Relaxed point defects in WTi2B6 (C2/m)

Each is one defect in a periodic cell, named by the atoms that it adds and removes. Nearby atoms may have rearranged, and its site needn't be the most stable one. Unless it was free, the lattice is the bulk crystal's, which may come from another functional.

One interstitial H atom (B12HTi4W2), relaxed in r2SCAN with the lattice free:
19
Lattice="4.1641 -1.5247 0.0115 -0.0006 6.0971 -0.0002 7.4462 6.0962 6.1487" pbc="T T T"
W 4.19 1.518 0.037
W 4.199 4.568 0.043
B 1.839 1.523 0.383
B 1.841 4.564 0.386
B 4.873 3.021 1.735
B 4.878 6.115 1.736
Ti 2.525 6.094 2.039
Ti 2.499 3.041 2.064
B 4.29 4.566 2.421
B 4.316 7.618 2.438
H 5.37 4.569 3.277
B 7.309 3.04 3.769
B 7.336 6.095 3.768
Ti 9.145 4.591 4.156
Ti 9.143 7.591 4.157
B 6.763 7.612 4.442
B 6.793 4.571 4.468
B 9.832 6.089 5.829
B 9.826 9.141 5.823
